Relaxed point defects in GaZn2O2N (P63mc)

Each is one defect in a periodic cell, named by the atoms that it adds and removes. Nearby atoms may have rearranged, and its site needn't be the most stable one. Unless it was free, the lattice is the bulk crystal's, which may come from another functional.

Zn in place of one Ga atom (Ga17N18O36Zn37, charge -1), loosely relaxed in r2SCAN+rVV10:
108
Lattice="9.5914 0 0 4.7957 8.3064 0 0 0 15.6509" pbc="T T T"
Ga 3.186 1.841 0.007
Ga 6.397 1.841 0.007
Ga 4.791 4.619 0.014
Ga 7.999 4.616 0.008
Ga 11.174 4.616 0.007
Ga 6.393 7.397 0.006
Ga 9.589 7.385 0.004
Ga 12.78 7.399 0.006
O 3.206 1.844 1.956
O 6.387 1.845 1.956
O 9.593 1.843 2.043
O 4.796 4.614 1.957
O 7.99 4.617 1.957
O 11.194 4.616 1.957
O 6.398 7.374 1.955
O 9.592 7.381 1.951
O 12.787 7.374 1.956
Zn 1.591 0.925 2.634
Zn 4.797 0.919 2.646
Zn 8.003 0.925 2.633
Zn 3.194 3.686 2.644
Zn 6.399 3.686 2.643
Zn 9.592 3.677 2.639
Zn 4.797 6.463 2.644
Zn 7.995 6.457 2.645
Zn 11.191 6.457 2.644
O 1.608 0.918 4.588
O 4.794 0.922 4.585
O 7.98 0.919 4.588
O 3.197 3.694 4.584
O 6.391 3.694 4.584
O 9.59 3.706 4.591
O 4.794 6.46 4.584
O 7.992 6.463 4.585
O 11.187 6.463 4.583
Zn 3.195 1.848 5.307
Zn 6.391 1.848 5.307
Zn 9.589 1.848 5.28
Zn 4.793 4.617 5.309
Zn 7.989 4.618 5.308
Zn 11.189 4.619 5.307
Zn 6.393 7.386 5.307
Zn 9.589 7.385 5.31
Zn 12.786 7.386 5.306
N 3.201 1.843 7.307
N 6.394 1.843 7.307
N 9.594 1.842 7.291
N 4.798 4.61 7.307
N 7.993 4.612 7.307
N 11.194 4.612 7.307
N 6.396 7.378 7.307
N 9.594 7.378 7.308
N 12.792 7.378 7.306
Ga 1.599 0.921 7.82
Ga 4.797 0.919 7.832
Ga 7.996 0.921 7.82
Ga 3.199 3.688 7.832
Ga 6.396 3.688 7.832
Ga 9.593 3.687 7.819
Ga 4.798 6.456 7.832
Ga 7.994 6.457 7.832
Ga 11.193 6.457 7.832
O 1.598 0.926 9.756
O 4.793 0.925 9.766
O 7.989 0.926 9.755
O 3.197 3.696 9.766
O 6.389 3.697 9.766
O 9.589 3.697 9.755
O 4.793 6.463 9.766
O 7.992 6.465 9.766
O 11.186 6.465 9.766
Zn 3.192 1.85 10.484
Zn 6.393 1.85 10.483
Zn 9.589 1.851 10.471
Zn 4.792 4.62 10.493
Zn 7.991 4.617 10.483
Zn 11.185 4.618 10.483
Zn 6.391 7.39 10.484
Zn 9.588 7.388 10.491
Zn 12.786 7.391 10.484
O 3.201 1.847 12.402
O 6.391 1.848 12.402
O 9.593 1.842 12.386
O 4.795 4.614 12.416
O 7.988 4.613 12.402
O 11.194 4.613 12.402
O 6.394 7.376 12.402
O 9.591 7.382 12.413
O 12.79 7.377 12.402
Zn 1.594 0.921 13.168
Zn 4.798 0.924 13.161
Zn 8.002 0.925 13.167
Zn 3.193 3.685 13.162
Zn 6.399 3.686 13.162
Zn 9.592 3.677 13.168
Zn 4.797 6.463 13.161
Zn 7.991 6.453 13.161
Zn 11.194 6.454 13.161
N 1.649 0.896 15.123
N 4.791 0.927 15.146
N 7.932 0.896 15.121
N 3.194 3.697 15.149
N 6.387 3.697 15.149
N 9.585 3.761 15.121
N 4.79 6.462 15.148
N 7.988 6.464 15.146
N 11.187 6.464 15.144
Zn 9.585 1.852 15.636

Ga in place of one O atom (Ga19N18O35Zn36, charge +1), loosely relaxed in r2SCAN+rVV10:
108
Lattice="9.5914 0 0 4.7957 8.3064 0 0 0 15.6509" pbc="T T T"
Ga 4.797 4.624 0.044
Ga 7.995 4.639 0.018
Ga 11.187 4.635 0.024
Ga 6.404 7.398 0.03
Ga 9.588 7.397 0.014
Ga 12.783 7.39 0.045
Ga 3.221 1.879 0.085
Ga 6.368 1.879 0.087
Ga 9.592 1.885 0.111
O 7.998 4.625 1.949
O 9.595 7.38 1.937
O 3.214 1.859 1.997
O 6.386 1.857 1.997
O 9.591 1.856 2.022
O 4.804 4.616 1.96
O 11.197 4.621 1.954
O 6.405 7.384 1.959
O 12.787 7.382 1.969
Zn 1.609 0.92 2.676
Zn 4.798 0.899 2.673
Zn 7.99 0.918 2.684
Zn 3.203 3.713 2.674
Zn 6.407 3.713 2.672
Zn 9.597 3.716 2.678
Zn 4.806 6.463 2.659
Zn 8.005 6.463 2.666
Zn 11.185 6.459 2.666
O 1.594 0.911 4.606
O 4.792 0.892 4.585
O 7.991 0.911 4.613
O 3.198 3.698 4.59
O 6.392 3.699 4.588
O 9.591 3.679 4.607
O 4.796 6.442 4.579
O 8.009 6.447 4.585
O 11.17 6.445 4.585
Zn 9.59 1.838 5.32
Zn 3.212 1.851 5.28
Zn 6.369 1.853 5.278
Zn 4.795 4.607 5.328
Zn 7.987 4.609 5.313
Zn 11.193 4.609 5.316
Zn 12.78 7.348 5.282
Zn 6.4 7.352 5.283
Zn 9.59 7.374 5.338
N 3.224 1.842 7.258
N 6.365 1.843 7.254
N 4.798 4.586 7.314
N 7.992 4.585 7.303
N 11.197 4.587 7.306
N 6.41 7.328 7.273
N 12.781 7.327 7.27
N 9.596 7.363 7.33
N 9.591 1.802 7.361
Ga 1.663 0.872 7.709
Ga 7.924 0.87 7.699
Ga 4.795 0.911 7.823
Ga 3.201 3.667 7.828
Ga 6.394 3.668 7.825
Ga 9.595 3.69 7.78
Ga 4.798 6.432 7.789
Ga 8.006 6.422 7.822
Ga 11.187 6.425 7.828
O 1.761 0.869 9.629
O 7.799 0.869 9.61
O 9.594 3.651 9.747
O 4.792 6.419 9.729
O 4.782 0.913 9.767
O 3.19 3.676 9.772
O 6.399 3.678 9.77
O 8.022 6.394 9.773
O 11.173 6.404 9.778
Zn 9.569 1.731 9.875
Zn 4.792 4.597 10.443
Zn 6.439 7.329 10.358
Zn 12.75 7.352 10.38
Zn 3.206 1.842 10.485
Zn 6.362 1.841 10.473
Zn 8.007 4.554 10.495
Zn 11.177 4.563 10.498
Zn 9.594 7.38 10.454
Ga 9.614 0.394 11.822
O 3.201 1.889 12.428
O 6.383 1.876 12.417
O 4.81 4.616 12.388
O 8.04 4.598 12.434
O 11.166 4.62 12.434
O 9.589 7.413 12.397
O 6.324 7.478 12.409
O 12.854 7.484 12.433
Zn 8.005 6.475 13.13
Zn 11.169 6.476 13.149
Zn 4.779 0.934 13.168
Zn 9.609 3.538 13.165
Zn 6.408 3.731 13.167
Zn 3.205 3.751 13.167
Zn 4.801 6.357 13.236
Zn 7.895 1.172 13.362
Zn 1.605 1.32 13.363
N 7.988 6.481 15.116
N 11.192 6.48 15.134
N 4.795 0.946 15.157
N 3.199 3.711 15.156
N 6.393 3.709 15.154
N 9.59 3.71 15.181
N 4.797 6.475 15.181
N 1.608 0.957 15.266
N 7.985 0.951 15.268

Ga in place of one O atom (Ga19N18O35Zn36, charge +3), relaxed in r2SCAN+rVV10:
108
Lattice="9.5914 0 0 4.7957 8.3064 0 0 0 15.6509" pbc="T T T"
Ga 3.217 1.857 0.029
Ga 9.611 1.851 0.043
Ga 4.805 4.623 0.046
Ga 6.401 7.38 0.031
Ga 9.606 7.388 0.025
Ga 6.396 1.855 0.072
Ga 7.977 4.629 0.1
Ga 11.253 4.635 0.144
Ga 12.809 7.375 0.083
O 3.205 1.835 1.942
O 6.416 7.386 1.943
O 9.604 7.374 1.936
O 6.41 1.838 1.978
O 9.607 1.844 1.958
O 4.809 4.611 1.958
O 8.006 4.612 1.999
O 11.209 4.609 2.03
O 12.8 7.386 1.986
Zn 1.61 0.919 2.68
Zn 4.801 0.906 2.658
Zn 8.016 0.928 2.703
Zn 3.233 3.672 2.685
Zn 6.397 3.688 2.687
Zn 9.599 3.674 2.724
Zn 4.82 6.455 2.668
Zn 8.013 6.469 2.677
Zn 11.194 6.472 2.693
O 1.595 0.912 4.611
O 4.799 0.896 4.574
O 8.007 0.91 4.633
O 3.199 3.685 4.603
O 6.392 3.687 4.607
O 4.798 6.437 4.584
O 8.006 6.442 4.596
O 11.182 6.439 4.609
O 9.589 3.66 4.657
Zn 3.22 1.838 5.28
Zn 6.376 1.838 5.283
Zn 9.6 1.819 5.343
Zn 4.792 4.606 5.325
Zn 7.98 4.609 5.322
Zn 11.201 4.604 5.324
Zn 6.394 7.349 5.279
Zn 12.792 7.344 5.291
Zn 9.594 7.374 5.318
N 3.221 1.838 7.274
N 6.378 1.833 7.285
N 4.785 4.593 7.32
N 7.98 4.596 7.343
N 11.182 4.585 7.342
N 6.39 7.331 7.273
N 12.783 7.326 7.292
N 9.597 7.365 7.311
N 9.595 1.802 7.444
Ga 1.689 0.85 7.716
Ga 7.915 0.849 7.728
Ga 4.794 0.901 7.804
Ga 3.198 3.667 7.822
Ga 6.37 3.667 7.803
Ga 9.578 3.707 7.764
Ga 4.795 6.432 7.816
Ga 11.18 6.436 7.824
Ga 7.998 6.458 7.791
O 1.708 0.849 9.709
O 7.899 0.86 9.732
Zn 9.624 1.69 9.676
O 7.996 6.511 9.748
O 4.777 0.905 9.754
O 3.169 3.678 9.768
O 6.357 3.677 9.764
O 11.167 6.429 9.77
O 4.793 6.451 9.764
O 9.505 3.635 9.927
Zn 7.875 4.722 10.34
Zn 6.33 1.833 10.408
Zn 11.175 4.598 10.44
Zn 12.771 7.331 10.441
Zn 3.208 1.85 10.452
Zn 4.753 4.609 10.457
Zn 6.372 7.362 10.46
Zn 9.603 7.386 10.463
Ga 8.795 2.62 11.883
O 8.091 4.441 12.344
O 3.221 1.862 12.393
O 6.517 1.887 12.37
O 4.835 4.613 12.395
O 11.273 4.673 12.382
O 6.425 7.367 12.397
O 9.622 7.384 12.41
O 12.848 7.376 12.379
Zn 4.833 0.939 13.136
Zn 1.806 0.822 13.198
Zn 3.247 3.706 13.171
Zn 6.349 3.716 13.226
Zn 4.827 6.436 13.174
Zn 8.025 6.486 13.151
Zn 11.259 6.525 13.172
Zn 7.865 0.729 13.292
Zn 9.819 4.222 13.472
N 1.605 0.932 15.118
N 4.816 0.931 15.117
N 3.208 3.701 15.149
N 4.803 6.466 15.149
N 8.006 6.451 15.12
N 8.006 0.928 15.188
N 6.408 3.696 15.172
N 11.21 6.459 15.153
N 9.612 3.726 15.266

Ga in place of one O atom (Ga19N18O35Zn36, charge -1, atomic moments summing to 1.3 μB), loosely relaxed in r2SCAN+rVV10:
108
Lattice="9.5914 0 0 4.7957 8.3064 0 0 0 15.6509" pbc="T T T"
Ga 9.594 7.382 0.026
Ga 3.212 1.852 0.056
Ga 6.385 1.852 0.062
Ga 7.98 4.619 0.067
Ga 11.209 4.619 0.063
Ga 6.395 7.365 0.06
Ga 12.794 7.367 0.061
O 9.599 1.838 1.944
O 4.802 4.607 1.933
O 3.214 1.846 1.987
O 6.388 1.846 1.991
O 7.987 4.613 1.995
O 11.206 4.61 1.993
O 6.398 7.361 1.991
O 9.599 7.375 1.952
O 12.798 7.364 1.992
Zn 1.598 0.919 2.65
Zn 4.8 0.9 2.667
Zn 8.009 0.922 2.651
Zn 3.223 3.694 2.663
Zn 6.382 3.693 2.665
Zn 9.596 3.669 2.657
Zn 4.801 6.429 2.666
Zn 8.012 6.462 2.667
Zn 11.188 6.458 2.665
O 1.597 0.923 4.584
O 4.796 0.9 4.58
O 7.995 0.923 4.586
O 3.215 3.699 4.577
O 6.375 3.699 4.579
O 9.59 3.69 4.59
O 4.795 6.438 4.581
O 8.011 6.472 4.58
O 11.174 6.471 4.579
Zn 9.591 1.845 5.307
Zn 3.214 1.855 5.281
Zn 6.375 1.855 5.283
Zn 7.97 4.628 5.28
Zn 11.21 4.627 5.279
Zn 6.393 7.364 5.282
Zn 9.592 7.384 5.349
Zn 12.788 7.364 5.283
Zn 4.794 4.613 5.355
N 7.964 4.627 7.249
N 11.224 4.626 7.248
N 9.595 1.846 7.327
N 3.222 1.856 7.253
N 6.375 1.858 7.256
N 4.799 4.61 7.333
N 6.393 7.349 7.253
N 12.795 7.35 7.255
N 9.594 7.381 7.33
Ga 1.651 0.887 7.718
Ga 7.946 0.888 7.718
Ga 9.594 3.757 7.696
Ga 4.798 0.93 7.846
Ga 3.198 3.685 7.839
Ga 6.399 3.686 7.843
Ga 4.798 6.459 7.844
Ga 7.987 6.454 7.847
Ga 11.2 6.454 7.847
O 1.723 0.848 9.599
O 7.864 0.851 9.6
O 9.587 3.894 9.571
O 4.794 0.938 9.774
O 3.193 3.688 9.772
O 6.397 3.69 9.777
O 4.795 6.465 9.776
O 7.976 6.457 9.774
O 11.209 6.455 9.774
Zn 9.587 1.889 9.889
Zn 3.151 1.833 10.5
Zn 6.432 1.833 10.5
Zn 4.792 4.617 10.494
Zn 8.021 4.59 10.501
Zn 11.158 4.586 10.5
Zn 6.384 7.426 10.498
Zn 9.592 7.381 10.46
Zn 12.797 7.427 10.5
Ga 9.607 1.879 12.123
O 3.264 1.827 12.437
O 6.34 1.833 12.437
O 4.795 4.61 12.435
O 7.966 4.669 12.436
O 11.211 4.66 12.435
O 6.433 7.33 12.433
O 9.603 7.373 12.411
O 12.769 7.359 12.434
Zn 3.183 3.674 13.146
Zn 4.798 6.473 13.147
Zn 4.804 0.89 13.173
Zn 6.409 3.677 13.15
Zn 8.017 6.474 13.174
Zn 11.196 6.471 13.173
Zn 1.729 0.836 13.264
Zn 7.881 0.866 13.273
Zn 9.583 3.885 13.283
N 1.632 0.902 15.247
N 4.799 0.922 15.172
N 3.197 3.688 15.16
N 6.4 3.688 15.163
N 4.798 6.462 15.161
N 7.995 6.456 15.174
N 11.194 6.458 15.175
N 7.967 0.905 15.254
N 9.594 3.725 15.252
Ga 9.597 1.843 15.624
Ga 4.798 4.613 15.647

Ga in place of one O atom (Ga19N18O35Zn36, charge -3), loosely relaxed in r2SCAN+rVV10:
108
Lattice="9.5914 0 0 4.7957 8.3064 0 0 0 15.6509" pbc="T T T"
Ga 3.182 1.866 0.043
Ga 4.764 4.633 0.002
Ga 11.173 4.631 0.033
Ga 6.369 7.384 0.043
Ga 12.766 7.384 0.038
Ga 6.357 1.872 0.067
Ga 7.952 4.631 0.064
Ga 9.573 7.392 0.054
O 9.585 1.846 1.927
O 4.78 4.622 1.945
O 3.193 1.857 1.984
O 6.368 1.865 2.003
O 7.962 4.622 2.001
O 11.187 4.626 1.979
O 6.382 7.378 1.985
O 9.58 7.39 1.983
O 12.778 7.373 1.983
Zn 1.577 0.933 2.643
Zn 7.994 0.93 2.622
Zn 3.192 3.703 2.646
Zn 9.583 3.681 2.623
Zn 4.779 0.923 2.666
Zn 6.359 3.71 2.668
Zn 4.785 6.453 2.651
Zn 7.985 6.47 2.664
Zn 11.173 6.467 2.663
O 1.626 0.911 4.578
O 4.822 0.889 4.583
O 8.01 0.917 4.563
O 3.229 3.697 4.567
O 6.388 3.695 4.585
O 9.606 3.684 4.564
O 4.81 6.432 4.571
O 8.036 6.458 4.581
O 11.194 6.46 4.582
Zn 6.399 1.848 5.284
Zn 9.61 1.838 5.276
Zn 3.245 1.854 5.271
Zn 7.992 4.614 5.281
Zn 11.219 4.612 5.28
Zn 6.415 7.346 5.269
Zn 12.808 7.366 5.28
Zn 4.805 4.61 5.352
Zn 9.614 7.373 5.354
N 3.26 1.859 7.234
N 7.985 4.616 7.249
N 11.238 4.622 7.248
N 6.415 7.326 7.232
N 12.81 7.35 7.25
N 9.626 1.834 7.285
N 6.395 1.851 7.254
N 4.814 4.606 7.328
N 9.611 7.375 7.334
Ga 1.688 0.873 7.669
Ga 7.976 0.893 7.723
Ga 9.613 3.736 7.713
Ga 3.213 3.68 7.848
Ga 4.814 6.456 7.847
Ga 4.82 0.923 7.869
Ga 6.415 3.68 7.852
Ga 8.006 6.443 7.864
Ga 11.22 6.449 7.862
O 1.835 0.793 9.525
O 7.911 0.873 9.591
O 9.604 3.831 9.576
O 4.828 0.938 9.786
O 3.203 3.679 9.767
O 6.401 3.687 9.773
O 7.998 6.431 9.778
O 11.229 6.45 9.777
O 4.81 6.466 9.764
Zn 9.717 1.818 9.909
Zn 3.158 1.827 10.542
Zn 6.482 1.831 10.538
Zn 4.798 4.619 10.511
Zn 8.047 4.554 10.528
Zn 11.157 4.57 10.534
Zn 6.393 7.431 10.53
Zn 9.609 7.374 10.486
Zn 12.823 7.452 10.535
Ga 9.642 1.798 12.116
O 4.745 4.636 12.446
O 7.895 4.704 12.444
O 6.455 7.262 12.45
O 9.581 7.387 12.427
O 3.322 1.85 12.464
O 6.265 1.875 12.453
O 11.158 4.672 12.459
O 12.716 7.361 12.459
Zn 3.127 3.688 13.139
Zn 4.767 6.518 13.132
Zn 1.77 0.812 13.203
Zn 4.809 0.881 13.211
Zn 7.871 0.944 13.239
Zn 6.362 3.706 13.153
Zn 9.489 3.775 13.229
Zn 8.033 6.461 13.207
Zn 11.167 6.464 13.181
N 1.61 0.915 15.225
N 4.774 0.928 15.207
N 3.17 3.703 15.17
N 6.364 3.708 15.181
N 4.773 6.477 15.168
N 7.977 6.473 15.205
N 11.162 6.475 15.193
N 7.926 0.919 15.262
N 9.559 3.742 15.253
Ga 9.569 1.854 15.584

Ga in place of one O atom (Ga19N18O35Zn36, charge +2, atomic moments summing to 0.7 μB), relaxed in r2SCAN+rVV10:
108
Lattice="9.5914 0 0 4.7957 8.3064 0 0 0 15.6509" pbc="T T T"
Ga 7.991 4.626 0.024
Ga 11.192 4.621 0.029
Ga 9.589 7.385 0.018
Ga 3.229 1.877 0.105
Ga 6.365 1.877 0.102
Ga 9.587 1.859 0.078
Ga 4.796 4.615 0.051
Ga 6.401 7.379 0.061
Ga 12.786 7.368 0.08
O 8.003 4.615 1.941
O 11.188 4.611 1.945
O 9.594 7.371 1.933
O 9.588 1.847 1.986
O 3.213 1.852 2.001
O 6.387 1.85 1.998
O 4.802 4.609 1.96
O 6.405 7.375 1.972
O 12.786 7.372 1.985
Zn 1.601 0.918 2.682
Zn 4.799 0.891 2.68
Zn 7.995 0.916 2.692
Zn 3.198 3.709 2.68
Zn 6.407 3.708 2.678
Zn 9.594 3.695 2.684
Zn 11.179 6.448 2.676
Zn 4.805 6.451 2.676
Zn 8.007 6.452 2.674
O 1.592 0.914 4.607
O 4.792 0.896 4.59
O 7.995 0.914 4.614
O 3.198 3.697 4.593
O 6.392 3.696 4.591
O 9.591 3.678 4.606
O 4.796 6.444 4.59
O 8.005 6.448 4.589
O 11.174 6.447 4.59
Zn 3.208 1.849 5.282
Zn 6.374 1.849 5.282
Zn 9.591 1.839 5.325
Zn 4.795 4.607 5.327
Zn 7.986 4.609 5.31
Zn 11.193 4.61 5.312
Zn 6.399 7.358 5.289
Zn 9.589 7.374 5.333
Zn 12.781 7.354 5.287
N 3.214 1.841 7.272
N 6.375 1.843 7.269
N 4.798 4.595 7.316
N 7.99 4.595 7.302
N 11.198 4.598 7.305
N 6.406 7.341 7.285
N 12.785 7.34 7.281
N 9.595 7.366 7.323
N 9.592 1.819 7.364
Ga 1.647 0.88 7.72
Ga 7.941 0.88 7.709
Ga 4.795 0.911 7.804
Ga 3.201 3.675 7.812
Ga 6.393 3.675 7.813
Ga 9.594 3.707 7.771
Ga 4.798 6.44 7.789
Ga 8.004 6.434 7.812
Ga 11.186 6.437 7.815
O 1.7 0.88 9.673
O 7.865 0.885 9.655
O 4.794 6.444 9.747
O 4.785 0.909 9.752
O 3.195 3.685 9.761
O 6.394 3.684 9.763
O 9.593 3.696 9.751
O 8.021 6.417 9.768
O 11.172 6.427 9.771
Zn 9.575 1.797 9.911
Zn 3.211 1.848 10.435
Zn 6.359 1.846 10.435
Zn 4.793 4.602 10.436
Zn 6.435 7.331 10.351
Zn 9.593 7.385 10.449
Zn 12.756 7.354 10.358
Zn 7.988 4.58 10.466
Zn 11.195 4.589 10.462
Ga 9.614 0.516 11.965
O 3.234 1.894 12.384
O 6.356 1.874 12.384
O 4.813 4.619 12.382
O 8.009 4.61 12.412
O 11.194 4.621 12.408
O 9.592 7.403 12.4
O 6.302 7.49 12.379
O 12.885 7.488 12.392
Zn 7.991 6.479 13.127
Zn 11.175 6.466 13.143
Zn 4.776 0.93 13.168
Zn 3.224 3.736 13.166
Zn 6.397 3.711 13.169
Zn 9.605 3.757 13.183
Zn 4.813 6.342 13.241
Zn 7.67 0.965 13.383
Zn 1.82 1.14 13.385
N 3.199 3.7 15.149
N 9.59 3.687 15.144
N 7.983 6.471 15.11
N 11.198 6.47 15.123
N 4.796 0.935 15.153
N 6.393 3.7 15.15
N 4.797 6.468 15.181
N 1.616 0.939 15.265
N 7.975 0.928 15.254

Ga in place of one O atom (Ga19N18O35Zn36, charge -2, atomic moments summing to 0.7 μB), loosely relaxed in r2SCAN+rVV10:
108
Lattice="9.5914 0 0 4.7957 8.3064 0 0 0 15.6509" pbc="T T T"
Ga 9.585 7.387 0.037
Ga 3.206 1.86 0.06
Ga 6.378 1.859 0.059
Ga 7.976 4.622 0.057
Ga 11.196 4.623 0.052
Ga 6.385 7.371 0.062
Ga 12.786 7.373 0.056
O 9.592 1.843 1.932
O 4.794 4.612 1.938
O 3.208 1.852 1.996
O 6.381 1.856 1.995
O 7.976 4.618 1.995
O 11.203 4.617 1.993
O 6.392 7.368 1.998
O 9.588 7.385 1.968
O 12.792 7.367 1.995
Zn 1.587 0.928 2.639
Zn 8.002 0.927 2.635
Zn 9.59 3.677 2.635
Zn 4.796 0.911 2.668
Zn 3.214 3.701 2.661
Zn 6.374 3.702 2.664
Zn 4.795 6.435 2.663
Zn 8.002 6.462 2.666
Zn 11.18 6.463 2.661
O 1.605 0.923 4.576
O 4.801 0.901 4.583
O 7.997 0.924 4.573
O 3.22 3.7 4.578
O 6.382 3.702 4.58
O 9.595 3.693 4.574
O 4.802 6.439 4.58
O 8.017 6.472 4.582
O 11.178 6.472 4.579
Zn 9.595 1.847 5.288
Zn 3.219 1.856 5.284
Zn 6.381 1.857 5.281
Zn 7.979 4.627 5.281
Zn 11.211 4.626 5.278
Zn 6.4 7.366 5.282
Zn 12.794 7.367 5.279
Zn 4.8 4.614 5.355
Zn 9.597 7.385 5.352
N 6.376 1.857 7.25
N 7.972 4.625 7.248
N 11.226 4.623 7.245
N 6.399 7.349 7.249
N 12.799 7.349 7.246
N 9.601 1.84 7.299
N 3.228 1.858 7.251
N 4.804 4.609 7.328
N 9.598 7.38 7.329
Ga 1.656 0.889 7.715
Ga 7.952 0.89 7.71
Ga 9.599 3.746 7.703
Ga 3.202 3.686 7.844
Ga 6.404 3.685 7.845
Ga 4.803 6.458 7.844
Ga 11.206 6.451 7.85
Ga 4.801 0.928 7.856
Ga 7.991 6.453 7.854
O 1.74 0.848 9.589
O 7.856 0.857 9.58
O 9.588 3.858 9.571
O 4.799 0.938 9.779
O 3.199 3.688 9.767
O 6.4 3.689 9.773
O 4.802 6.465 9.764
O 7.981 6.457 9.774
O 11.215 6.455 9.765
Zn 9.592 1.86 9.92
Zn 3.153 1.837 10.513
Zn 6.442 1.834 10.516
Zn 4.794 4.624 10.502
Zn 8.031 4.587 10.513
Zn 11.154 4.583 10.51
Zn 6.38 7.434 10.513
Zn 9.603 7.376 10.477
Zn 12.811 7.441 10.513
Ga 9.612 1.822 12.14
O 3.271 1.833 12.448
O 4.802 4.605 12.44
O 7.964 4.67 12.443
O 11.228 4.686 12.433
O 6.446 7.313 12.442
O 12.741 7.309 12.435
O 9.587 7.388 12.422
O 6.339 1.836 12.45
Zn 3.173 3.688 13.141
Zn 4.791 6.483 13.135
Zn 7.894 0.825 13.249
Zn 4.807 0.897 13.182
Zn 6.415 3.683 13.151
Zn 9.61 3.815 13.231
Zn 8.022 6.459 13.184
Zn 11.168 6.467 13.184
Zn 1.748 0.821 13.269
N 4.791 0.926 15.185
N 3.188 3.692 15.168
N 6.389 3.695 15.171
N 9.585 3.735 15.243
N 4.791 6.467 15.167
N 7.986 6.464 15.189
N 11.182 6.467 15.192
N 1.627 0.908 15.259
N 7.952 0.909 15.252
Ga 9.584 1.851 15.597
Ga 4.787 4.619 15.646

Ga in place of one N atom (Ga19N17O36Zn36, charge +2), loosely relaxed in r2SCAN+rVV10:
108
Lattice="9.5914 0 0 4.7957 8.3064 0 0 0 15.6509" pbc="T T T"
Ga 3.236 1.874 0.003
Ga 6.419 1.861 0.033
Ga 4.808 4.623 0.018
Ga 9.604 7.401 0.014
Ga 12.817 7.412 0.032
Ga 9.622 1.875 0.055
O 3.278 1.877 1.95
O 7.905 4.682 1.888
O 11.32 4.707 1.898
O 6.398 7.336 1.935
O 6.461 1.845 2.003
O 4.813 4.613 1.957
O 9.607 7.391 1.96
O 12.839 7.447 1.998
O 9.665 1.921 2.109
Zn 9.609 3.962 2.332
Zn 1.762 0.837 2.519
Zn 4.848 0.924 2.668
Zn 8.032 0.941 2.704
Zn 3.23 3.706 2.669
Zn 6.397 3.702 2.666
Zn 4.806 6.439 2.669
Zn 8.015 6.48 2.672
Zn 11.23 6.519 2.663
Zn 9.969 2.258 4.285
O 9.621 4.101 4.3
O 1.672 0.896 4.514
O 4.847 0.944 4.613
O 3.177 3.675 4.603
O 6.411 3.678 4.602
O 4.783 6.439 4.608
O 7.978 6.528 4.596
O 11.236 6.593 4.592
O 8.242 1.053 4.837
Zn 3.233 1.835 5.336
Zn 4.798 4.591 5.335
Zn 7.986 4.668 5.278
Zn 11.236 4.737 5.283
Zn 6.365 7.37 5.322
Zn 9.589 7.396 5.336
Zn 6.399 1.867 5.354
Zn 12.829 7.37 5.399
Ga 9.2 1.792 6.483
N 3.11 1.782 7.328
N 4.778 4.504 7.325
N 7.911 4.636 7.277
N 11.211 4.621 7.262
N 6.331 7.277 7.308
N 9.553 7.346 7.332
N 6.436 1.771 7.363
N 12.732 7.209 7.372
Ga 9.573 3.855 7.706
Ga 3.155 3.643 7.85
Ga 1.604 0.737 7.933
Ga 4.759 0.869 7.863
Ga 6.386 3.639 7.876
Ga 4.756 6.334 7.881
Ga 7.955 6.443 7.866
Ga 11.12 6.4 7.897
Ga 7.878 0.635 8.084
O 9.561 3.595 9.63
O 1.541 0.868 9.808
O 4.751 0.9 9.776
O 3.149 3.647 9.773
O 6.383 3.64 9.793
O 4.763 6.4 9.8
O 7.952 6.419 9.788
O 11.131 6.398 9.815
O 7.925 0.824 9.933
Zn 3.153 1.813 10.511
Zn 9.541 1.819 10.534
Zn 4.764 4.546 10.497
Zn 11.121 4.535 10.494
Zn 7.995 4.554 10.484
Zn 6.345 7.309 10.548
Zn 9.545 7.36 10.505
Zn 6.318 1.819 10.559
Zn 12.747 7.242 10.587
O 3.194 1.827 12.428
O 9.597 1.856 12.448
O 4.802 4.602 12.413
O 8.011 4.597 12.408
O 11.176 4.606 12.416
O 9.597 7.389 12.419
O 6.4 1.833 12.465
O 6.385 7.384 12.455
O 12.797 7.374 12.485
Zn 3.202 3.683 13.131
Zn 8.004 6.456 13.126
Zn 1.598 0.921 13.184
Zn 4.798 0.912 13.176
Zn 8.005 0.919 13.189
Zn 6.397 3.685 13.154
Zn 9.595 3.689 13.195
Zn 4.798 6.429 13.178
Zn 11.181 6.459 13.163
N 3.221 3.706 15.118
N 6.396 3.696 15.141
N 8.01 6.495 15.112
N 1.617 0.945 15.197
N 4.823 0.94 15.166
N 8.032 0.957 15.197
N 9.609 3.728 15.212
N 4.804 6.468 15.165
N 11.214 6.508 15.151
Ga 7.966 4.659 15.609
Ga 11.248 4.665 15.614
Ga 6.406 7.381 15.645
